Relaxed structures from a DFT study of Cu substituting for Ni at the (101) twin boundary in MnP-type NiSi

They can include metastable forms and reference structures, such as a clean host or a free molecule. Learned potentials proposed many of the starting structures, and made any amorphous part.

A periodic cell (CuNi111Si112), relaxed in r2SCAN with the first 40 atoms held:
224
Lattice="6.6893 7.5588 0 -6.6893 7.5588 0 0 0 26.6576" pbc="T T T"
Si -4.18 5.128 0.208
Si 2.509 5.129 0.208
Si -0.836 4.463 0.3
Ni -2.244 6.385 0.345
Ni 0.572 6.385 0.345
Ni 4.445 6.385 0.345
Si -0.836 12.023 0.3
Ni 0.572 13.943 0.345
Ni -2.636 4.137 1.7
Ni 0.964 4.137 1.699
Ni -2.636 11.696 1.7
Ni 0.964 11.696 1.699
Si 0.841 1.821 1.822
Ni -4.182 7.773 1.778
Ni 2.507 7.773 1.778
Si -2.514 9.378 1.822
Si 0.841 9.38 1.822
Si 4.175 9.378 1.822
Ni -0.835 7.816 1.908
Ni 5.854 7.816 1.908
Ni -0.835 4.036 24.75
Ni -0.835 11.595 24.75
Si -2.514 5.599 24.836
Si 0.841 5.6 24.835
Si 4.175 5.599 24.836
Si 0.841 13.159 24.835
Ni 2.507 3.994 24.88
Ni 2.507 11.553 24.88
Ni -5.725 7.917 24.958
Ni -2.636 7.916 24.958
Ni 0.964 7.916 24.958
Ni 4.053 7.916 24.958
Ni -2.244 2.605 26.313
Ni 0.572 2.605 26.313
Ni -2.244 10.165 26.313
Ni 0.572 10.164 26.313
Si -0.836 8.243 26.357
Si 5.853 8.243 26.357
Si -4.18 8.908 26.449
Si 2.509 8.908 26.449
Si -2.506 6.306 2.582
Si 0.831 6.304 2.583
Si 4.178 6.306 2.582
Si 0.829 13.863 2.582
Si -0.836 4.374 3.193
Si -0.842 11.931 3.189
Si 2.507 4.41 3.316
Si 2.507 11.969 3.307
Si -4.185 8.866 3.821
Si 2.504 8.869 3.824
Si -0.841 1.309 3.878
Si -0.842 8.868 3.88
Ni -2.507 2.874 4.016
Ni 0.828 2.873 4.019
Ni -2.511 10.43 4.021
Ni 0.826 10.433 4.015
Ni -4.184 6.614 4.125
Ni -0.839 6.579 4.139
Ni 2.503 6.616 4.133
Ni -0.844 14.138 4.134
Ni -5.85 8.223 5.442
Ni 0.835 8.227 5.447
Ni 4.169 8.227 5.446
Ni -0.835 4.385 5.503
Ni 2.501 4.386 5.546
Ni -2.522 8.226 5.45
Ni -0.846 11.933 5.494
Ni 2.505 11.931 5.529
Si -2.512 5.961 5.68
Si 0.831 5.971 5.698
Si 4.179 5.966 5.689
Si 0.828 13.51 5.665
Si -2.506 2.875 6.284
Si 0.831 2.872 6.282
Si -2.52 10.433 6.29
Si 0.822 10.429 6.282
Si -4.19 8.516 7.018
Si -0.843 8.498 7.014
Si 2.504 8.506 7.016
Si 5.844 8.508 7.003
Si -4.189 5.414 7.626
Si -0.873 12.954 7.644
Si -0.82 5.42 7.655
Si 2.493 5.43 7.66
Ni -0.827 3.162 7.846
Ni -5.875 6.993 7.751
Ni -2.521 7.002 7.787
Ni 0.831 7.006 7.816
Ni 4.177 6.999 7.809
Ni 2.501 10.707 7.849
Ni 2.49 3.164 7.866
Ni -0.852 10.704 7.852
Ni -2.504 4.804 9.163
Ni 0.874 4.815 9.246
Ni 4.107 4.815 9.22
Ni 0.828 12.32 9.159
Ni -0.822 0.949 9.263
Ni -4.216 8.535 9.276
Ni -0.862 8.514 9.274
Ni 2.515 8.514 9.269
Si 0.826 10.05 9.438
Si -2.535 10.086 9.442
Si 4.192 10.068 9.402
Si 0.818 2.551 9.485
Si -5.848 6.959 9.969
Si -2.6 7.018 10.055
Si 0.835 7.007 10.097
Si 4.237 7.003 10.094
Si -4.181 5.082 10.717
Si -0.854 12.641 10.718
Si -0.858 5.136 10.764
Si 2.478 5.098 11.086
Ni -2.505 3.567 11.373
Ni -2.498 11.158 11.417
Ni 0.832 11.162 11.434
Si -0.86 1.977 11.484
Ni 0.754 3.61 11.501
Ni -0.923 7.311 11.545
Ni 2.556 7.33 11.546
Si -4.197 9.615 11.519
Si -0.853 9.588 11.463
Si 2.52 9.598 11.458
Ni 6.038 7.246 11.605
Ni -4.338 7.275 11.601
Si 0.814 7.293 12.937
Ni -3.989 4.944 12.966
Ni -1.277 4.996 12.992
Si -2.589 6.903 13.04
Si 4.259 6.924 12.975
Ni -0.969 12.516 12.972
Si 0.863 13.948 13.15
Si 0.853 2.546 13.508
Si 0.837 10.365 13.493
Si -2.511 3.047 13.567
Ni 2.628 8.737 13.648
Si -2.495 10.654 13.584
Ni -1.007 1.183 13.675
Cu 1.034 4.963 13.665
Ni -0.957 8.738 13.653
Ni -3.985 8.757 13.685
Ni -0.734 3.423 15.03
Ni -0.745 10.976 15.045
Ni 2.435 10.972 15.042
Ni 2.448 3.393 15.079
Si -0.832 13.284 15.143
Si -4.183 5.73 15.152
Si -0.84 5.719 15.193
Ni 0.892 7.245 15.154
Ni -5.854 7.337 15.176
Ni -2.507 7.316 15.229
Ni 4.155 7.262 15.184
Si 2.575 5.646 15.287
Si -0.849 1.24 15.909
Si -4.17 8.801 15.944
Si -0.807 8.785 15.901
Si 2.515 8.807 15.91
Si -2.499 3.169 16.545
Si -2.486 10.718 16.563
Si 0.845 10.691 16.633
Si 0.834 3.14 16.656
Si -2.499 6.244 17.209
Si 0.849 6.209 17.22
Si 4.196 6.24 17.228
Si 0.84 13.795 17.183
Ni 2.537 4.647 17.418
Ni -0.847 4.664 17.378
Ni -0.828 12.232 17.365
Ni 2.52 12.238 17.361
Ni 0.823 0.935 17.479
Ni -2.48 8.521 17.48
Ni 0.845 8.483 17.468
Ni 4.186 8.514 17.46
Ni -2.505 3.179 18.842
Ni -4.177 6.892 18.789
Ni -0.823 6.886 18.806
Ni 2.514 6.891 18.813
Ni 5.859 6.888 18.799
Ni 0.835 3.177 18.886
Ni -2.498 10.732 18.854
Ni 0.842 10.742 18.872
Si -0.839 1.59 19.033
Si -0.825 9.149 19.031
Si -4.176 9.155 19.011
Si 2.516 9.157 19.008
Si -0.838 4.685 19.648
Si -0.831 12.244 19.638
Si 2.516 12.252 19.627
Si 2.519 4.684 19.667
Si -5.851 6.621 20.365
Si -2.503 6.623 20.365
Si 0.84 6.611 20.374
Si 4.191 6.616 20.374
Si 0.839 2.148 20.989
Si -2.502 9.712 20.976
Si 0.842 9.711 20.977
Si 4.186 9.718 20.969
Ni -4.176 8.127 21.12
Ni 2.515 8.132 21.121
Ni -2.518 4.42 21.206
Ni 0.839 4.414 21.219
Ni -0.828 8.128 21.162
Ni 5.855 8.129 21.164
Ni -2.498 11.974 21.215
Ni 0.85 11.977 21.203
Ni -0.839 2.786 22.522
Ni -0.832 10.343 22.521
Ni -4.177 10.382 22.529
Ni 2.51 10.379 22.525
Ni -5.855 6.639 22.632
Ni -2.505 6.638 22.634
Ni 0.833 6.636 22.638
Ni 4.19 6.637 22.64
Si -4.181 5.074 22.832
Si -0.84 5.075 22.776
Si 2.513 5.075 22.833
Si -0.828 12.633 22.775
Si -4.18 8.178 23.345
Si 2.51 8.176 23.346
Si -0.835 8.141 23.468
Si 5.853 8.143 23.47
Si 0.833 2.522 24.073
Si -2.503 10.08 24.074
Si 0.834 10.079 24.075
Si 4.183 10.08 24.075

A periodic cell (CuNi111Si112), relaxed in r2SCAN with the first 40 atoms held:
224
Lattice="6.6893 7.5588 0 -6.6893 7.5588 0 0 0 26.6576" pbc="T T T"
Si -4.18 5.128 0.208
Si 2.509 5.129 0.208
Si -0.836 4.463 0.3
Ni -2.244 6.385 0.345
Ni 0.572 6.385 0.345
Ni 4.445 6.385 0.345
Si -0.836 12.023 0.3
Ni 0.572 13.943 0.345
Ni -2.636 4.137 1.7
Ni 0.964 4.137 1.699
Ni -2.636 11.696 1.7
Ni 0.964 11.696 1.699
Si 0.841 1.821 1.822
Ni -4.182 7.773 1.778
Ni 2.507 7.773 1.778
Si -2.514 9.378 1.822
Si 0.841 9.38 1.822
Si 4.175 9.378 1.822
Ni -0.835 7.816 1.908
Ni 5.854 7.816 1.908
Ni -0.835 4.036 24.75
Ni -0.835 11.595 24.75
Si -2.514 5.599 24.836
Si 0.841 5.6 24.835
Si 4.175 5.599 24.836
Si 0.841 13.159 24.835
Ni 2.507 3.994 24.88
Ni 2.507 11.553 24.88
Ni -5.725 7.917 24.958
Ni -2.636 7.916 24.958
Ni 0.964 7.916 24.958
Ni 4.053 7.916 24.958
Ni -2.244 2.605 26.313
Ni 0.572 2.605 26.313
Ni -2.244 10.165 26.313
Ni 0.572 10.164 26.313
Si -0.836 8.243 26.357
Si 5.853 8.243 26.357
Si -4.18 8.908 26.449
Si 2.509 8.908 26.449
Si -2.507 6.304 2.582
Si 0.832 6.302 2.583
Si 4.181 6.303 2.582
Si 0.83 13.861 2.582
Si -0.837 4.368 3.188
Si -0.838 11.927 3.188
Si 2.508 4.403 3.313
Si 2.507 11.963 3.31
Si -4.183 8.862 3.824
Si 2.505 8.861 3.825
Si -0.84 1.303 3.881
Si -0.837 8.86 3.882
Ni -2.508 2.865 4.021
Ni 0.829 2.866 4.021
Ni -2.505 10.424 4.021
Ni 0.829 10.424 4.023
Ni -4.184 6.61 4.127
Ni -0.839 6.573 4.135
Ni 2.507 6.608 4.131
Ni -0.841 14.132 4.134
Ni -5.852 8.213 5.447
Ni -2.515 8.214 5.448
Ni -0.838 4.365 5.493
Ni 2.508 4.366 5.539
Ni 0.841 8.212 5.452
Ni 4.171 8.213 5.451
Ni -0.837 11.922 5.493
Ni 2.506 11.92 5.534
Si -2.511 5.95 5.677
Si 0.834 5.948 5.678
Si 4.182 5.951 5.686
Si 0.834 13.505 5.67
Si -2.51 2.858 6.288
Si 0.828 2.857 6.288
Si -2.507 10.418 6.289
Si 0.829 10.413 6.291
Si -4.182 8.493 7.014
Si -0.842 8.483 7.02
Si 2.509 8.487 7.028
Si 5.846 8.485 7.016
Si -4.186 5.395 7.635
Si -0.846 5.396 7.621
Si 2.506 5.402 7.645
Si -0.841 12.949 7.623
Ni -5.859 6.98 7.773
Ni -2.518 6.981 7.796
Ni 0.831 6.981 7.789
Ni 4.179 6.979 7.812
Ni -0.842 3.133 7.852
Ni 2.503 3.137 7.856
Ni -0.839 10.689 7.859
Ni 2.504 10.689 7.862
Ni -2.51 4.767 9.172
Ni 0.818 4.756 9.173
Ni 4.189 4.771 9.181
Ni 0.832 12.302 9.175
Ni -4.183 8.484 9.274
Ni -0.856 8.484 9.288
Ni 2.516 8.481 9.293
Ni 5.848 8.478 9.283
Si 4.182 10.044 9.448
Si -2.519 10.051 9.447
Si 0.83 2.485 9.453
Si 0.832 10.03 9.465
Si -5.846 6.949 10.006
Si 0.825 6.971 10.038
Si -2.545 6.97 10.075
Si 4.195 6.977 10.11
Si -4.179 5.05 10.73
Si -0.845 5.069 10.734
Si 2.499 5.072 10.696
Si -0.838 12.614 10.74
Ni -2.503 3.556 11.42
Ni -2.532 11.122 11.426
Si -0.829 1.98 11.497
Ni 0.836 3.577 11.45
Si -4.196 9.528 11.503
Si -0.849 9.55 11.51
Si 2.507 9.536 11.503
Ni 0.833 11.134 11.455
Ni -4.272 7.218 11.612
Ni -0.833 7.243 11.579
Ni 2.45 7.212 11.618
Ni 5.971 7.228 11.607
Ni -4.035 4.946 12.977
Cu 2.595 4.913 12.995
Ni -0.966 4.988 12.977
Si 4.227 6.916 13.041
Ni -0.984 12.518 12.981
Si 0.755 6.729 13.118
Si -2.529 6.821 13.078
Si 0.843 14.009 13.152
Si 0.828 2.698 13.51
Si 0.849 10.304 13.512
Si -2.504 3.071 13.591
Si -2.475 10.545 13.584
Ni -0.991 1.196 13.678
Ni -4.044 8.734 13.679
Ni -0.914 8.707 13.68
Ni 2.644 8.736 13.676
Ni -0.754 3.448 15.044
Ni 2.444 3.439 15.047
Ni -0.76 10.997 15.047
Si -4.182 5.757 15.149
Ni 2.44 11.002 15.051
Si -0.841 13.309 15.15
Si 2.496 5.747 15.229
Si -0.822 5.759 15.153
Ni -2.508 7.338 15.238
Ni 4.173 7.324 15.228
Ni -5.859 7.354 15.19
Ni 0.849 7.356 15.224
Si -0.84 1.278 15.921
Si -4.179 8.835 15.925
Si -0.831 8.835 15.929
Si 2.52 8.846 15.93
Si -2.502 3.197 16.559
Si 0.839 3.177 16.635
Si 0.839 10.736 16.635
Si -2.503 10.752 16.561
Si -2.504 6.266 17.207
Si 0.835 6.254 17.216
Si 4.187 6.265 17.215
Si 0.837 13.817 17.19
Ni -0.843 4.696 17.374
Ni 2.521 4.689 17.386
Ni -0.838 12.257 17.371
Ni 2.518 12.261 17.369
Ni 0.834 0.968 17.476
Ni -2.504 8.548 17.479
Ni 0.839 8.531 17.488
Ni 4.189 8.546 17.479
Ni -4.181 6.911 18.794
Ni -0.836 6.908 18.805
Ni 2.512 6.912 18.805
Ni 5.856 6.909 18.802
Ni -2.505 3.2 18.851
Ni 0.838 3.2 18.876
Ni -2.509 10.758 18.852
Ni 0.835 10.758 18.875
Si -0.834 1.612 19.032
Si -4.18 9.175 19.018
Si -0.839 9.17 19.032
Si 2.514 9.179 19.019
Si -0.839 4.703 19.642
Si 2.514 4.709 19.647
Si -0.836 12.262 19.639
Si 2.512 12.268 19.632
Si -5.854 6.633 20.367
Si -2.507 6.637 20.368
Si 0.835 6.633 20.37
Si 4.187 6.635 20.371
Si 0.838 2.167 20.983
Si -2.506 9.729 20.975
Si 0.837 9.725 20.983
Si 4.184 9.73 20.974
Ni -4.179 8.142 21.122
Ni 2.512 8.144 21.123
Ni -2.515 4.433 21.207
Ni 0.841 4.432 21.211
Ni -0.834 8.143 21.163
Ni 5.856 8.144 21.163
Ni -2.509 11.99 21.21
Ni 0.845 11.99 21.207
Ni -0.838 2.793 22.523
Ni -4.18 10.389 22.529
Ni -0.837 10.351 22.523
Ni 2.509 10.388 22.528
Ni -5.858 6.645 22.634
Ni -2.505 6.644 22.636
Ni 0.831 6.644 22.636
Ni 4.187 6.644 22.638
Si -4.182 5.081 22.833
Si -0.838 5.082 22.777
Si 2.509 5.082 22.833
Si -0.834 12.639 22.777
Si -4.181 8.183 23.346
Si 2.509 8.182 23.347
Si -0.837 8.146 23.468
Si 5.853 8.147 23.469
Si 0.832 2.523 24.074
Si -2.505 10.082 24.076
Si 0.832 10.081 24.075
Si 4.183 10.082 24.076

A slab (CuNi111Si112), relaxed in r2SCAN with the first 40 atoms held:
224
Lattice="6.6893 7.5588 0 -6.6893 7.5588 0 0 0 38.27" pbc="T T F"
Ni -0.835 4.032 16.086
Ni -0.835 11.591 16.086
Ni 2.51 3.987 16.232
Si -2.513 5.596 16.167
Si 0.843 5.596 16.166
Si 4.176 5.596 16.167
Ni 2.51 11.546 16.232
Si 0.843 13.155 16.166
Ni -5.717 7.916 16.297
Ni -2.641 7.917 16.297
Ni 0.972 7.916 16.297
Ni 4.048 7.916 16.297
Ni -2.233 2.606 17.647
Ni 0.563 2.605 17.648
Ni -2.233 10.165 17.647
Ni 0.563 10.163 17.648
Si -0.835 8.24 17.679
Si 5.854 8.24 17.679
Si -4.179 8.942 17.774
Si 2.51 8.942 17.774
Si -4.178 5.164 18.203
Si 2.511 5.164 18.203
Si -0.835 4.461 18.295
Ni -2.232 6.383 18.331
Ni 0.562 6.382 18.329
Ni 4.457 6.383 18.331
Si -0.835 12.02 18.295
Ni 0.562 13.941 18.329
Ni -2.638 4.144 19.686
Ni 0.971 4.143 19.681
Ni -2.638 11.704 19.686
Ni 0.971 11.702 19.681
Si 0.845 1.825 19.814
Ni -4.18 7.777 19.752
Ni 2.509 7.777 19.752
Si -2.514 9.383 19.81
Si 0.845 9.383 19.814
Si 4.175 9.383 19.81
Ni -0.833 7.823 19.89
Ni 5.856 7.823 19.89
Ni -0.835 3.483 6.493
Ni 2.509 3.481 6.497
Si -4.181 5.721 6.549
Si 2.511 5.721 6.549
Ni -5.85 7.279 6.548
Ni -2.513 7.28 6.549
Ni 0.842 7.28 6.548
Ni 4.18 7.28 6.549
Ni -0.835 11.04 6.493
Ni 2.509 11.039 6.497
Si -0.836 5.726 6.551
Si -0.835 13.282 6.55
Si -0.835 1.274 7.085
Si -4.182 8.833 7.094
Si -0.836 8.831 7.086
Si 2.51 8.832 7.095
Si -2.506 3.148 7.88
Si 0.835 3.148 7.88
Si -2.506 10.706 7.88
Si 0.835 10.706 7.88
Si -2.507 6.268 8.539
Si 0.837 6.268 8.538
Si 4.184 6.268 8.539
Si 0.836 13.827 8.539
Ni -0.835 4.717 8.748
Ni 2.51 4.717 8.748
Ni -0.835 12.274 8.749
Ni 2.509 12.276 8.748
Ni 0.831 0.975 8.788
Ni -2.503 8.533 8.788
Ni 0.832 8.533 8.789
Ni 4.188 8.533 8.788
Ni -4.18 6.922 10.15
Ni 2.51 6.922 10.15
Ni -2.508 3.211 10.178
Ni 0.836 3.211 10.178
Ni -0.835 6.92 10.156
Ni 5.854 6.92 10.156
Ni -2.508 10.77 10.178
Ni 0.836 10.77 10.178
Si -0.837 1.619 10.32
Si -4.181 9.183 10.303
Si -0.837 9.178 10.319
Si 2.509 9.183 10.303
Si -0.834 4.714 10.988
Si 2.511 4.719 10.983
Si -0.834 12.272 10.988
Si 2.511 12.278 10.983
Si -5.854 6.637 11.705
Si -2.505 6.638 11.705
Si 0.835 6.638 11.704
Si 4.184 6.638 11.705
Si 0.837 2.176 12.283
Si -2.505 9.734 12.283
Si 0.837 9.735 12.283
Si 4.184 9.734 12.283
Ni -4.18 8.158 12.445
Ni 2.51 8.157 12.445
Ni -0.834 8.156 12.487
Ni 5.856 8.156 12.488
Ni -2.512 4.431 12.551
Ni 0.845 4.431 12.551
Ni -2.512 11.989 12.551
Ni 0.845 11.99 12.551
Ni -0.836 2.787 13.849
Ni -0.836 10.346 13.848
Ni -4.18 10.383 13.854
Ni 2.509 10.383 13.854
Ni -5.858 6.643 13.975
Ni -2.504 6.643 13.975
Ni 0.832 6.643 13.975
Ni 4.186 6.643 13.975
Si -0.836 5.077 14.112
Si -0.835 12.636 14.112
Si -4.18 5.074 14.173
Si 2.51 5.074 14.173
Si -4.18 8.181 14.673
Si 2.51 8.181 14.674
Si -0.835 8.145 14.798
Si 5.854 8.145 14.798
Si 0.834 2.522 15.405
Si -2.506 10.081 15.405
Si 0.834 10.081 15.405
Si 4.183 10.08 15.405
Si -2.505 6.31 20.571
Si 0.834 6.307 20.569
Si 4.185 6.31 20.572
Si 0.834 13.866 20.569
Si -0.833 4.371 21.177
Si -0.833 11.93 21.177
Si 2.508 4.408 21.302
Si 2.508 11.966 21.302
Si -4.179 8.862 21.811
Si 2.508 8.863 21.811
Si -0.835 1.305 21.87
Si -0.835 8.863 21.869
Ni -2.504 2.868 22.008
Ni 0.832 2.869 22.009
Ni -2.503 10.428 22.008
Ni 0.831 10.428 22.01
Ni -4.182 6.612 22.121
Ni -0.834 6.576 22.127
Ni 2.506 6.613 22.122
Ni -0.834 14.135 22.127
Ni -5.843 8.218 23.448
Ni -2.512 8.216 23.438
Ni 4.174 8.216 23.436
Ni -0.829 4.375 23.487
Ni 2.506 4.376 23.53
Ni 0.843 8.219 23.45
Ni -0.829 11.933 23.488
Ni 2.505 11.932 23.53
Si -2.506 5.95 23.668
Si 0.837 5.964 23.687
Si 4.184 5.951 23.669
Si 0.837 13.523 23.685
Si -2.506 2.857 24.273
Si 0.836 2.862 24.28
Si -2.506 10.417 24.273
Si 0.832 10.42 24.282
Si -4.179 8.501 25.02
Si -0.834 8.494 25.015
Si 2.509 8.498 25.021
Si 5.856 8.494 25.008
Si -4.186 5.409 25.639
Si -0.831 5.402 25.624
Si 2.505 5.411 25.641
Si -0.832 12.961 25.624
Ni -0.841 3.147 25.835
Ni 2.517 3.15 25.846
Ni -5.854 6.99 25.832
Ni -2.509 6.988 25.764
Ni 0.834 6.989 25.833
Ni 4.184 6.989 25.767
Ni -0.845 10.706 25.842
Ni 2.513 10.707 25.846
Ni -2.502 4.737 27.182
Ni 4.184 4.74 27.185
Ni 0.835 4.784 27.19
Ni 0.835 12.351 27.187
Ni -4.183 8.489 27.291
Ni -0.832 8.487 27.288
Ni 2.503 8.484 27.29
Ni 5.862 8.48 27.278
Si 0.84 2.5 27.395
Si 0.833 10.06 27.398
Si 4.179 10.059 27.45
Si -2.508 10.064 27.475
Si -2.504 6.933 27.989
Si 4.191 6.936 27.999
Si -5.84 6.99 28.182
Si 0.833 6.989 28.177
Si -4.174 5.047 28.75
Si 2.51 5.044 28.751
Si -0.834 5.054 28.76
Si -0.84 12.61 28.758
Si -0.873 1.98 29.382
Ni 0.822 3.504 29.413
Si -4.182 9.536 29.434
Si -0.844 9.537 29.427
Si 2.51 9.544 29.423
Ni 0.829 11.078 29.394
Ni -2.503 3.601 29.602
Ni 2.696 7.22 29.635
Ni -2.512 11.15 29.616
Ni -3.966 7.212 29.657
Ni -1.033 7.212 29.652
Ni 5.688 7.232 29.655
Si -2.491 5.813 30.931
Si 4.197 5.838 30.912
Ni -0.41 5.026 30.978
Ni 2.122 5.068 30.959
Si -5.809 6.909 31.027
Si 0.833 6.979 31.036
Ni 2.134 12.546 30.966
Ni -0.42 12.585 30.971
Si -2.527 9.481 31.361
Si 4.153 9.61 31.375
Ni -4.638 8.824 31.522
Ni -0.411 8.848 31.511
Ni 2.071 8.85 31.5
Cu -0.395 1.262 31.605
Si 0.968 3.216 31.68
Si 0.83 10.714 31.671

A slab (CuNi111Si112), relaxed in r2SCAN with the first 40 atoms held:
224
Lattice="6.6893 7.5588 0 -6.6893 7.5588 0 0 0 38.27" pbc="T T F"
Ni -0.835 4.032 16.086
Ni -0.835 11.591 16.086
Ni 2.51 3.987 16.232
Si -2.513 5.596 16.167
Si 0.843 5.596 16.166
Si 4.176 5.596 16.167
Ni 2.51 11.546 16.232
Si 0.843 13.155 16.166
Ni -5.717 7.916 16.297
Ni -2.641 7.917 16.297
Ni 0.972 7.916 16.297
Ni 4.048 7.916 16.297
Ni -2.233 2.606 17.647
Ni 0.563 2.605 17.648
Ni -2.233 10.165 17.647
Ni 0.563 10.163 17.648
Si -0.835 8.24 17.679
Si 5.854 8.24 17.679
Si -4.179 8.942 17.774
Si 2.51 8.942 17.774
Si -4.178 5.164 18.203
Si 2.511 5.164 18.203
Si -0.835 4.461 18.295
Ni -2.232 6.383 18.331
Ni 0.562 6.382 18.329
Ni 4.457 6.383 18.331
Si -0.835 12.02 18.295
Ni 0.562 13.941 18.329
Ni -2.638 4.144 19.686
Ni 0.971 4.143 19.681
Ni -2.638 11.704 19.686
Ni 0.971 11.702 19.681
Si 0.845 1.825 19.814
Ni -4.18 7.777 19.752
Ni 2.509 7.777 19.752
Si -2.514 9.383 19.81
Si 0.845 9.383 19.814
Si 4.175 9.383 19.81
Ni -0.833 7.823 19.89
Ni 5.856 7.823 19.89
Ni -0.835 3.483 6.493
Ni 2.509 3.48 6.497
Si -4.18 5.72 6.548
Si 2.511 5.721 6.549
Ni -5.85 7.279 6.548
Ni -2.512 7.28 6.549
Ni 0.842 7.279 6.548
Ni 4.18 7.279 6.549
Ni -0.835 11.04 6.493
Ni 2.509 11.039 6.497
Si -0.836 5.726 6.551
Si -0.835 13.282 6.55
Si -0.835 1.274 7.085
Si -4.182 8.832 7.094
Si -0.836 8.831 7.086
Si 2.51 8.832 7.094
Si -2.506 3.148 7.88
Si 0.835 3.147 7.88
Si -2.506 10.706 7.88
Si 0.836 10.705 7.88
Si -2.507 6.268 8.539
Si 0.837 6.268 8.538
Si 4.184 6.268 8.539
Si 0.836 13.826 8.539
Ni -0.835 4.716 8.748
Ni 2.51 4.717 8.748
Ni -0.835 12.274 8.749
Ni 2.509 12.275 8.748
Ni 0.831 0.974 8.788
Ni -2.503 8.533 8.788
Ni 0.832 8.533 8.788
Ni 4.187 8.533 8.788
Ni -4.18 6.922 10.15
Ni 2.51 6.922 10.15
Ni -2.508 3.211 10.178
Ni 0.836 3.211 10.178
Ni -0.835 6.919 10.156
Ni 5.854 6.919 10.156
Ni -2.508 10.769 10.178
Ni 0.836 10.769 10.178
Si -0.837 1.619 10.32
Si -4.181 9.183 10.303
Si -0.837 9.177 10.319
Si 2.509 9.183 10.303
Si -0.834 4.713 10.988
Si 2.511 4.719 10.983
Si -0.834 12.272 10.988
Si 2.511 12.278 10.983
Si -5.854 6.637 11.705
Si -2.505 6.638 11.704
Si 0.835 6.637 11.704
Si 4.184 6.638 11.705
Si 0.837 2.176 12.283
Si -2.505 9.734 12.283
Si 0.837 9.734 12.283
Si 4.184 9.734 12.283
Ni -4.18 8.157 12.445
Ni 2.51 8.157 12.445
Ni -0.834 8.155 12.487
Ni 5.856 8.155 12.488
Ni -2.512 4.43 12.55
Ni 0.845 4.431 12.551
Ni -2.512 11.989 12.55
Ni 0.845 11.99 12.551
Ni -0.836 2.787 13.849
Ni -0.836 10.346 13.848
Ni -4.18 10.383 13.854
Ni 2.509 10.382 13.854
Ni -5.858 6.643 13.975
Ni -2.504 6.642 13.975
Ni 0.832 6.643 13.975
Ni 4.186 6.643 13.975
Si -0.836 5.077 14.112
Si -0.836 12.636 14.112
Si -4.18 5.074 14.173
Si 2.51 5.074 14.173
Si -4.18 8.181 14.674
Si 2.51 8.181 14.674
Si -0.835 8.145 14.798
Si 5.854 8.145 14.798
Si 0.834 2.522 15.406
Si -2.506 10.081 15.405
Si 0.834 10.081 15.405
Si 4.183 10.08 15.405
Si -2.505 6.312 20.573
Si 0.836 6.308 20.569
Si 4.184 6.31 20.573
Si 0.832 13.867 20.569
Si -0.834 4.374 21.178
Si -0.833 11.931 21.178
Si 2.507 4.408 21.303
Si 2.508 11.969 21.303
Si -4.183 8.864 21.809
Si 2.514 8.862 21.811
Si -0.841 1.304 21.869
Si -0.831 8.866 21.867
Ni -2.504 2.871 22.013
Ni 0.828 2.87 22.003
Ni -2.503 10.428 22.004
Ni 0.836 10.43 22.004
Ni -4.186 6.613 22.125
Ni -0.831 6.578 22.129
Ni 2.507 6.612 22.123
Ni -0.834 14.135 22.128
Ni -5.856 8.221 23.44
Ni -2.512 8.219 23.432
Ni 0.854 8.222 23.44
Ni 4.177 8.215 23.45
Ni -0.828 4.38 23.491
Ni 2.506 4.375 23.532
Ni -0.83 11.934 23.49
Ni 2.505 11.94 23.532
Si -2.505 5.949 23.664
Si 0.841 5.968 23.697
Si 4.184 5.951 23.671
Si 0.832 13.527 23.698
Si -2.506 2.863 24.28
Si 0.817 2.861 24.272
Si -2.506 10.421 24.267
Si 0.852 10.42 24.273
Si -0.831 0.939 25.024
Si -4.191 8.502 24.992
Si -0.823 8.497 24.988
Si 2.507 8.504 25.028
Si -0.831 5.408 25.638
Si 2.495 5.417 25.647
Si -0.823 12.969 25.633
Si -4.186 5.416 25.653
Ni -2.507 6.995 25.741
Ni 2.491 3.158 25.829
Ni -5.86 6.99 25.836
Ni 0.84 6.99 25.836
Ni 4.182 6.989 25.773
Ni -0.82 10.714 25.823
Ni -0.845 3.152 25.851
Ni 2.519 10.715 25.856
Ni -2.505 4.731 27.196
Ni 0.822 4.8 27.227
Ni 4.184 4.777 27.187
Ni -4.197 8.472 27.242
Ni -0.816 8.472 27.242
Ni 0.851 12.36 27.228
Ni 2.491 8.473 27.3
Ni 5.874 8.473 27.301
Si -2.507 10.084 27.348
Si 0.843 2.51 27.418
Si 0.831 10.07 27.417
Si 4.182 10.05 27.482
Si -2.506 6.912 27.951
Si 4.183 6.936 28.013
Si -5.852 6.991 28.205
Si 0.837 6.99 28.205
Si -4.169 5.024 28.819
Si -0.844 5.023 28.82
Si 2.543 5.043 28.815
Si -0.868 12.601 28.816
Si -3.922 9.614 29.284
Si -1.093 9.614 29.285
Si -0.791 2.014 29.37
Si 2.463 9.572 29.37
Ni 0.956 3.495 29.464
Ni 0.72 11.055 29.463
Ni -2.509 3.512 29.617
Ni -3.947 7.272 29.621
Ni -1.068 7.273 29.622
Ni 2.763 7.257 29.732
Ni 5.599 7.258 29.733
Ni -0.434 5.119 30.983
Si -5.795 7.107 31.042
Si 0.781 7.106 31.042
Ni 2.109 12.677 30.983
Ni 2.102 5.136 31.051
Si 4.182 5.813 31.112
Si 4.182 8.991 31.146
Ni -0.426 12.696 31.051
Si -2.507 5.961 31.243
Cu -2.509 10.89 31.236
Ni -4.605 9.16 31.276
Ni -0.409 9.16 31.276
Ni -0.31 1.457 31.448
Si -2.507 8.396 31.41
Ni 1.985 9.015 31.45
Si 0.831 3.399 31.832
Si 0.845 10.957 31.83
